Relaxed point defects in CdIn4SSb4 (Cm)

Each is one defect in a periodic cell, named by the atoms that it adds and removes. Nearby atoms may have rearranged, and its site needn't be the most stable one. Unless it was free, the lattice is the bulk crystal's, which may come from another functional.

Cd in place of one In atom (Cd11In39S10Sb40, charge -1), relaxed in r2SCAN+rVV10:
100
Lattice="-14.9533 0 0.0522 2.0068 11.403 9.5588 -2.0068 11.403 -9.5588" pbc="T T T"
Cd -16.912 11.404 -9.314
S -8.767 11.407 -8.153
In -6.269 11.403 -7.745
Sb -5.498 9.133 -6.268
Sb -12.926 11.401 -6.25
Sb -5.497 13.672 -6.268
Cd -10.134 11.398 -5.962
In -2.692 9.126 -5.904
In -2.69 13.678 -5.904
Sb -1.967 6.845 -4.441
Sb -9.469 9.168 -4.438
Sb -1.976 11.402 -4.433
Sb -9.467 13.631 -4.44
Sb -1.966 15.959 -4.44
In -6.711 4.567 -3.742
In -14.177 6.853 -3.717
In -6.763 9.11 -3.736
In -14.18 11.403 -3.749
In -6.761 13.696 -3.735
In -14.177 15.953 -3.716
In -6.712 18.241 -3.739
Sb -6.127 11.403 -2.25
Sb -13.585 4.568 -2.215
Sb -6.106 6.843 -2.235
Sb -13.58 9.134 -2.215
Sb -13.579 13.672 -2.215
Sb -6.106 15.964 -2.234
Sb -13.585 18.239 -2.215
In -3.337 6.839 -1.964
In -10.795 9.111 -1.965
In -3.358 11.403 -1.969
In -10.794 13.695 -1.967
In -3.336 15.968 -1.964
In -10.809 4.556 -1.93
In -10.808 18.251 -1.93
Sb -2.68 4.559 -0.462
Sb -2.68 9.125 -0.465
Sb -2.68 13.682 -0.465
Sb -2.68 18.248 -0.463
Sb -10.158 2.282 -0.419
Sb -10.16 6.842 -0.431
Sb -10.163 11.403 -0.45
Sb -10.16 15.964 -0.432
Sb -10.158 20.525 -0.419
Cd -7.437 2.264 0.217
Cd 0.032 4.562 0.188
Cd -7.446 6.829 0.22
Cd 0.036 9.121 0.183
Cd -7.451 11.404 0.208
Cd 0.037 13.685 0.182
Cd -7.447 15.981 0.22
Cd 0.031 18.245 0.188
Cd -7.438 20.554 0.223
S -14.305 2.289 1.506
S -6.817 4.554 1.49
S -14.29 6.843 1.509
S -6.817 9.122 1.478
S -14.292 11.405 1.508
S -6.817 13.69 1.477
S -14.291 15.966 1.507
S -6.82 18.259 1.489
S -14.307 20.521 1.506
In -4.269 4.543 1.84
In -4.267 9.117 1.836
In -4.267 13.687 1.836
In -4.271 18.263 1.838
In -11.754 2.242 1.888
In -11.738 6.823 1.874
In -11.737 11.402 1.855
In -11.739 15.979 1.872
In -11.756 20.56 1.887
Sb -10.946 4.543 3.305
Sb -3.485 6.834 3.275
Sb -10.961 9.119 3.304
Sb -3.483 11.402 3.276
Sb -10.96 13.684 3.304
Sb -3.485 15.973 3.273
Sb -10.948 18.259 3.303
In -8.13 4.534 3.717
In -0.676 6.834 3.654
In -8.149 9.123 3.681
In -0.674 11.401 3.654
In -8.148 13.68 3.68
In -0.677 15.969 3.653
In -8.132 18.268 3.715
Sb -7.444 6.847 5.145
Sb 0.037 9.118 5.116
Sb -7.438 11.402 5.146
Sb 0.037 13.686 5.114
Sb -7.444 15.957 5.145
In -12.176 9.12 5.85
In -4.698 11.403 5.822
In -12.177 13.687 5.849
Sb -4.106 9.118 7.314
Sb -11.569 11.404 7.343
Sb -4.103 13.691 7.311
In -1.333 9.126 7.593
In -8.794 11.404 7.634
In -1.331 13.681 7.593
Sb -0.65 11.404 9.086

Sb in place of one S atom (Cd10In40S9Sb41, charge -1), relaxed in r2SCAN+rVV10:
100
Lattice="-14.9533 0 0.0522 2.0068 11.403 9.5588 -2.0068 11.403 -9.5588" pbc="T T T"
Cd -16.88 11.408 -9.314
Sb -8.899 11.409 -8.213
In -6.203 11.407 -7.712
Sb -5.449 9.129 -6.264
Sb -5.447 13.685 -6.263
Sb -13.009 11.405 -6.192
In -2.667 9.102 -5.881
In -2.665 13.71 -5.882
In -10.205 11.407 -5.803
Sb -1.963 6.832 -4.418
Sb -9.473 9.125 -4.35
Sb -2.015 11.407 -4.418
Sb -1.964 15.98 -4.417
Sb -9.471 13.689 -4.349
In -6.693 4.587 -3.773
In -6.693 18.228 -3.774
In -14.189 6.856 -3.699
In -6.72 9.129 -3.75
In -14.245 11.406 -3.681
In -6.718 13.684 -3.749
In -14.189 15.957 -3.699
Sb -13.621 4.576 -2.207
Sb -6.117 6.856 -2.238
Sb -13.595 9.131 -2.189
Sb -6.136 11.407 -2.233
Sb -13.596 13.682 -2.189
Sb -6.118 15.96 -2.239
Sb -13.624 18.239 -2.209
In -10.857 4.579 -1.945
In -3.345 6.844 -1.949
In -10.821 9.101 -1.89
In -3.37 11.407 -1.948
In -10.822 13.713 -1.891
In -3.346 15.972 -1.948
In -10.861 18.234 -1.945
Sb -10.179 2.326 -0.45
Sb -2.685 4.556 -0.463
Sb -2.686 9.13 -0.451
Sb -2.687 13.685 -0.452
Sb -2.686 18.26 -0.461
Sb -10.184 20.488 -0.452
Sb -10.165 6.827 -0.4
Sb -10.169 11.408 -0.418
Sb -10.167 15.987 -0.401
Cd -7.466 2.462 0.188
Cd 0.023 4.563 0.209
Cd -7.446 6.894 0.222
Cd 0.026 9.125 0.209
Cd -7.455 11.408 0.225
Cd 0.025 13.69 0.208
Cd -7.448 15.922 0.221
Cd 0.022 18.253 0.209
Cd -7.472 20.357 0.185
S -14.284 2.292 1.525
S -6.81 4.661 1.511
S -14.292 6.847 1.524
S -6.813 9.151 1.505
S -14.293 11.409 1.521
S -6.813 13.669 1.504
S -14.293 15.972 1.523
S -6.813 18.158 1.509
S -14.286 20.527 1.525
In -4.26 4.538 1.842
In -4.264 18.277 1.842
In -11.73 2.267 1.874
In -11.744 6.832 1.896
In -4.261 9.133 1.855
In -11.744 11.405 1.883
In -4.262 13.684 1.855
In -11.746 15.979 1.896
In -11.732 20.544 1.874
Sb -10.955 4.55 3.326
Sb -3.47 6.831 3.252
Sb -10.956 9.123 3.322
Sb -3.479 11.409 3.307
Sb -10.956 13.688 3.322
Sb -3.472 15.987 3.254
Sb -10.957 18.261 3.325
In -8.147 4.551 3.709
In -0.671 6.852 3.672
In -8.147 9.126 3.706
In -0.671 11.405 3.67
In -8.147 13.687 3.706
In -0.673 15.961 3.671
In -8.149 18.262 3.707
Sb 0.032 9.13 5.139
Sb 0.033 13.682 5.136
Sb -7.442 6.839 5.161
Sb -7.427 11.407 5.16
Sb -7.441 15.975 5.159
In -12.18 9.132 5.862
In -4.695 11.407 5.857
In -12.181 13.682 5.862
Sb -4.115 9.082 7.294
Sb -11.538 11.408 7.35
Sb -4.114 13.733 7.294
In -1.345 9.148 7.617
In -8.771 11.408 7.647
In -1.343 13.667 7.614
Sb -0.604 11.408 9.105

One Cd vacancy (Cd9In40S10Sb40, charge -2), relaxed in r2SCAN+rVV10:
99
Lattice="-14.9533 0 0.0522 2.0068 11.403 9.5588 -2.0068 11.403 -9.5588" pbc="T T T"
S -8.812 11.404 -8.114
In -6.202 11.403 -7.945
Sb -5.483 9.162 -6.34
Sb -13.01 11.404 -6.339
Sb -5.48 13.645 -6.341
In -2.654 9.103 -6.023
In -2.651 13.713 -6.018
In -10.195 11.402 -5.946
Sb -1.985 6.856 -4.465
Sb -9.46 9.129 -4.458
Sb -1.984 11.407 -4.532
Sb -9.459 13.675 -4.458
Sb -1.987 15.957 -4.459
In -14.192 6.813 -3.75
In -6.709 9.125 -3.806
In -14.201 11.403 -3.783
In -6.708 13.68 -3.809
In -6.69 4.532 -3.747
In -14.193 15.992 -3.749
In -6.688 18.274 -3.748
Sb -13.621 4.534 -2.255
Sb -6.13 6.849 -2.273
Sb -13.605 9.124 -2.262
Sb -6.123 11.404 -2.279
Sb -13.604 13.683 -2.262
Sb -6.134 15.956 -2.275
Sb -13.62 18.271 -2.253
In -3.353 6.814 -1.989
In -10.83 9.119 -1.977
In -3.338 11.403 -2.042
In -10.829 13.687 -1.976
In -3.357 15.992 -1.984
In -10.851 4.541 -1.944
In -10.85 18.263 -1.942
Sb -10.192 2.248 -0.464
Sb -2.683 4.537 -0.505
Sb -10.177 6.843 -0.458
Sb -2.696 9.126 -0.507
Sb -10.172 11.403 -0.469
Sb -2.697 13.68 -0.506
Sb -10.177 15.962 -0.454
Sb -2.687 18.272 -0.503
Sb -10.191 20.557 -0.463
Cd -7.476 2.27 0.174
Cd 0.034 4.635 0.181
Cd -7.459 6.841 0.19
Cd 0.022 9.15 0.151
Cd -7.452 11.403 0.184
Cd 0.021 13.661 0.152
Cd -7.458 15.963 0.191
Cd 0.03 18.181 0.181
Cd -7.475 20.535 0.176
S -14.31 2.418 1.444
S -14.317 20.408 1.435
S -6.816 4.562 1.455
S -14.29 6.907 1.502
S -6.822 9.127 1.465
S -14.298 11.407 1.498
S -6.821 13.681 1.465
S -14.292 15.908 1.499
S -6.817 18.246 1.454
In -11.83 2.316 1.813
In -4.252 4.543 1.81
In -4.264 9.129 1.816
In -4.263 13.676 1.818
In -4.253 18.263 1.813
In -11.837 20.497 1.808
In -11.74 6.861 1.869
In -11.737 11.403 1.854
In -11.743 15.949 1.87
Sb -10.948 4.56 3.277
Sb -3.48 6.84 3.253
Sb -10.973 9.136 3.333
Sb -3.505 11.402 3.284
Sb -10.973 13.672 3.331
Sb -3.481 15.965 3.253
Sb -10.951 18.253 3.273
In -8.143 4.583 3.662
In -0.667 6.861 3.659
In -8.16 9.136 3.673
In -0.678 11.404 3.666
In -8.16 13.669 3.672
In -0.667 15.949 3.658
In -8.147 18.223 3.66
Sb -7.433 6.858 5.145
Sb 0.038 9.131 5.132
Sb 0.038 13.678 5.13
Sb -7.434 15.948 5.144
Sb -7.505 11.403 5.185
In -4.754 11.403 5.835
In -12.168 9.264 5.91
In -12.167 13.538 5.909
Sb -4.049 9.14 7.324
Sb -4.047 13.667 7.324
In -9.055 11.401 7.597
In -1.266 9.281 7.669
Sb -11.856 11.402 7.685
In -1.262 13.526 7.669
Sb -0.206 11.402 9.179
